Relaxed crystal structures

Bi3InTe6 (P-3m1), relaxed in r2SCAN+rVV10:
{"group": "P-3m1", "cell": {"a": 4.317, "c": 20.563}, "sites": [["Bi", "1a", 0, 0, 0], ["Bi", "2d", "1/3", "2/3", 0.2052], ["In", "1b", 0, 0, 0.5], ["Te", "2c", 0, 0, 0.2899], ["Te", "2d", "1/3", "2/3", 0.4193], ["Te", "2d", "1/3", "2/3", 0.9074]]}

Bi3InTe6 (P3m1), relaxed in r2SCAN+rVV10:
{"group": "P3m1", "cell": {"a": 4.411, "c": 21.119}, "sites": [["Te", "1a", 0, 0, 0], ["Bi", "1b", "1/3", "2/3", 0.0809], ["Te", "1c", "2/3", "1/3", 0.1759], ["Bi", "1a", 0, 0, 0.2735], ["Te", "1b", "1/3", "2/3", 0.3539], ["Te", "1c", "2/3", "1/3", 0.4921], ["Bi", "1a", 0, 0, 0.5734], ["Te", "1b", "1/3", "2/3", 0.6641], ["In", "1b", "1/3", "2/3", 0.7932], ["Te", "1c", "2/3", "1/3", 0.8544]]}

Bi3InTe6 (C2/m), relaxed in r2SCAN+rVV10:
{"group": "C2/m", "cell": {"a": 15.079, "b": 8.698, "c": 10.706, "beta": 103.42}, "sites": [["In", "4i", 0.9487, 0, 0.1901], ["Bi", "4i", 0.449, 0, 0.1938], ["Bi", "8j", 0.1986, 0.2492, 0.196], ["Te", "4i", 0.2448, 0, -0.0039], ["Te", "4g", 0, 0.2337, 0], ["Te", "4i", 0.1361, 0, 0.3541], ["Te", "4i", 0.6421, 0, 0.3626], ["Te", "8j", 0.3947, 0.2566, 0.3503]]}

Bi3InTe6 (C2/m), relaxed in r2SCAN+rVV10:
{"group": "C2/m", "cell": {"a": 7.561, "b": 13.12, "c": 14.001, "beta": 100.42}, "sites": [["In", "4g", 0, 0.3338, 0], ["Te", "4i", 0.7042, 0, 0.1185], ["Te", "8j", 0.7077, 0.3318, 0.1186], ["Bi", "4i", 0.4257, 0, 0.2681], ["Bi", "8j", 0.4211, 0.3315, 0.2681], ["Te", "4i", 0.131, 0, 0.3931], ["Te", "8j", 0.131, 0.3335, 0.3927]]}

Bi3InTe6 (P21/m), relaxed in r2SCAN+rVV10:
{"group": "P2_1/m", "cell": {"a": 7.632, "b": 4.393, "c": 63.528, "beta": 89.58}, "sites": [["Bi", "2e", 0.2215, 0.25, 0.0002], ["Te", "2e", 0.5809, 0.25, 0.0273], ["Te", "2e", 0.0788, 0.75, 0.0297], ["In", "2e", 0.6429, 0.25, 0.0699], ["Te", "2e", 0.9877, 0.25, 0.0812], ["Te", "2e", 0.4203, 0.75, 0.0821], ["In", "2e", 0.9429, 0.25, 0.1234], ["In", "2e", 0.4471, 0.75, 0.1254], ["Te", "2e", 0.2736, 0.25, 0.1451], ["Te", "2e", 0.7788, 0.75, 0.1451], ["Te", "2e", 0.606, 0.25, 0.1942], ["Te", "2e", 0.1057, 0.75, 0.1943], ["Bi", "2e", 0.937, 0.25, 0.2211], ["Bi", "2e", 0.4375, 0.75, 0.2211], ["Te", "2e", 0.2681, 0.25, 0.2532], ["Te", "2e", 0.768, 0.75, 0.2532], ["Bi", "2e", 0.5989, 0.25, 0.2853], ["Bi", "2e", 0.0991, 0.75, 0.2853], ["Te", "2e", 0.9303, 0.25, 0.3122], ["Te", "2e", 0.4303, 0.75, 0.3122], ["Te", "2e", 0.2604, 0.25, 0.3587], ["Te", "2e", 0.7604, 0.75, 0.3587], ["Bi", "2e", 0.5918, 0.25, 0.3857], ["Bi", "2e", 0.0918, 0.75, 0.3857], ["Te", "2e", 0.9227, 0.25, 0.4177], ["Te", "2e", 0.4227, 0.75, 0.4177], ["Bi", "2e", 0.2536, 0.25, 0.4498], ["Bi", "2e", 0.7536, 0.75, 0.4498], ["Te", "2e", 0.5849, 0.25, 0.4767], ["Te", "2e", 0.0849, 0.75, 0.4767]]}

Bi3InTe6 (P2/m), relaxed in r2SCAN+rVV10:
{"group": "P2/m", "cell": {"a": 7.622, "b": 4.388, "c": 84.364, "beta": 90.15}, "sites": [["In", "2m", 0.8079, 0, 0.0103], ["Te", "2m", 0.1454, 0, 0.0223], ["Te", "2n", 0.5898, 0.5, 0.0203], ["In", "2n", 0.6793, 0.5, 0.0524], ["Te", "2n", 0.0288, 0.5, 0.0597], ["Te", "2m", 0.4599, 0, 0.0619], ["In", "2n", 0.9921, 0.5, 0.0917], ["In", "2m", 0.4982, 0, 0.0945], ["Te", "2n", 0.3217, 0.5, 0.1087], ["Te", "2m", 0.8343, 0, 0.1085], ["Te", "2n", 0.6617, 0.5, 0.1455], ["Te", "2m", 0.1613, 0, 0.1457], ["Bi", "2n", -0.005, 0.5, 0.1659], ["Bi", "2m", 0.4956, 0, 0.1658], ["Te", "2n", 0.3289, 0.5, 0.1899], ["Te", "2m", 0.8286, 0, 0.1899], ["Bi", "2n", 0.6624, 0.5, 0.2142], ["Bi", "2m", 0.1626, 0, 0.2142], ["Te", "2n", -0.0039, 0.5, 0.2344], ["Te", "2m", 0.496, 0, 0.2344], ["Te", "2n", 0.3301, 0.5, 0.2695], ["Te", "2m", 0.8301, 0, 0.2695], ["Bi", "2n", 0.6638, 0.5, 0.2898], ["Bi", "2m", 0.1638, 0, 0.2898], ["Te", "2n", -0.0026, 0.5, 0.3139], ["Te", "2m", 0.4974, 0, 0.3139], ["Bi", "2n", 0.331, 0.5, 0.3382], ["Bi", "2m", 0.831, 0, 0.3382], ["Te", "2n", 0.6647, 0.5, 0.3584], ["Te", "2m", 0.1647, 0, 0.3584], ["Te", "2n", -0.0014, 0.5, 0.3935], ["Te", "2m", 0.4986, 0, 0.3935], ["Bi", "2n", 0.3322, 0.5, 0.4138], ["Bi", "2m", 0.8322, 0, 0.4138], ["Te", "2n", 0.6658, 0.5, 0.438], ["Te", "2m", 0.1658, 0, 0.438], ["Bi", "2n", -0.0006, 0.5, 0.4622], ["Bi", "2m", 0.4994, 0, 0.4622], ["Te", "2n", 0.3331, 0.5, 0.4825], ["Te", "2m", 0.8331, 0, 0.4825]]}

Bi3InTe6 (C2/m), relaxed in r2SCAN+rVV10:
{"group": "C2/m", "cell": {"a": 22.792, "b": 4.414, "c": 14.588, "beta": 79.13}, "sites": [["Bi", "4i", 0.3224, 0, 0.7514], ["Bi", "4i", 0.8474, 0, 1.0025], ["Bi", "4i", 0.3579, 0, 0.2533], ["Te", "4i", 0.9011, 0, 0.6479], ["Te", "4i", 0.4125, 0, 0.8771], ["Te", "4i", 0.9334, 0, 0.1296], ["Te", "4i", 0.4541, 0, 0.3781], ["Te", "4i", 0.2607, 0, 0.1259], ["Te", "4i", 0.7829, 0, 0.3843], ["In", "4i", 0.8863, 0, 0.4623]]}

Bi3InTe6 (Pm), relaxed in r2SCAN+rVV10:
{"group": "Pm", "cell": {"a": 7.616, "b": 4.383, "c": 42.278, "beta": 90.77}, "sites": [["In", "1a", 0.808, 0, 0.0206], ["In", "1a", 0.2116, 0, 0.9661], ["Te", "1a", 0.1527, 0, 0.0413], ["Te", "1b", 0.5898, 0.5, 0.0402], ["Te", "1a", 0.8556, 0, 0.9564], ["Te", "1b", 0.4285, 0.5, 0.9581], ["In", "1a", 0.1647, 0, 0.1056], ["In", "1b", 0.6665, 0.5, 0.1047], ["Te", "1a", 0.5004, 0, 0.136], ["Te", "1b", 0.9981, 0.5, 0.1365], ["Te", "1a", 0.8338, 0, 0.21], ["Te", "1b", 0.3338, 0.5, 0.21], ["Bi", "1a", 0.1699, 0, 0.2506], ["Bi", "1b", 0.6699, 0.5, 0.2506], ["Te", "1a", 0.5061, 0, 0.2985], ["Te", "1b", 0.0061, 0.5, 0.2985], ["Bi", "1a", 0.8426, 0, 0.3472], ["Bi", "1b", 0.3427, 0.5, 0.3472], ["Te", "1a", 0.1785, 0, 0.3877], ["Te", "1b", 0.6786, 0.5, 0.3877], ["Te", "1a", 0.5166, 0, 0.4576], ["Te", "1b", 0.0166, 0.5, 0.4576], ["Bi", "1a", 0.8526, 0, 0.4983], ["Bi", "1b", 0.3527, 0.5, 0.4983], ["Te", "1a", 0.189, 0, 0.5462], ["Te", "1b", 0.689, 0.5, 0.5462], ["Bi", "1a", 0.5254, 0, 0.5949], ["Bi", "1b", 0.0255, 0.5, 0.5949], ["Te", "1a", 0.8614, 0, 0.6353], ["Te", "1b", 0.3614, 0.5, 0.6353], ["Te", "1a", 0.1996, 0, 0.7052], ["Te", "1b", 0.6994, 0.5, 0.7053], ["Bi", "1a", 0.535, 0, 0.7458], ["Bi", "1b", 0.0355, 0.5, 0.7461], ["Te", "1a", 0.8724, 0, 0.7937], ["Te", "1b", 0.3714, 0.5, 0.7941], ["Bi", "1a", 0.2075, 0, 0.8425], ["Bi", "1b", 0.7084, 0.5, 0.8427], ["Te", "1a", 0.5442, 0, 0.8827], ["Te", "1b", 0.0436, 0.5, 0.8834]]}

Bi3InTe6 (R3m), relaxed in r2SCAN+rVV10:
{"group": "R3m", "cell": {"a": 4.379, "c": 125.84}, "sites": [["Bi", "3a", 0, 0, 0], ["Bi", "3a", 0, 0, 0.0509], ["Bi", "3a", 0, 0, 0.2173], ["Bi", "3a", 0, 0, 0.4168], ["Bi", "3a", 0, 0, 0.5832], ["Bi", "3a", 0, 0, 0.6341], ["In", "3a", 0, 0, 0.1683], ["In", "3a", 0, 0, 0.4659], ["Te", "3a", 0, 0, 0.0971], ["Te", "3a", 0, 0, 0.1466], ["Te", "3a", 0, 0, 0.2635], ["Te", "3a", 0, 0, 0.3169], ["Te", "3a", 0, 0, 0.3705], ["Te", "3a", 0, 0, 0.537], ["Te", "3a", 0, 0, 0.6803], ["Te", "3a", 0, 0, 0.7337], ["Te", "3a", 0, 0, 0.7877], ["Te", "3a", 0, 0, 0.8455], ["Te", "3a", 0, 0, 0.9001], ["Te", "3a", 0, 0, 0.9538]]}
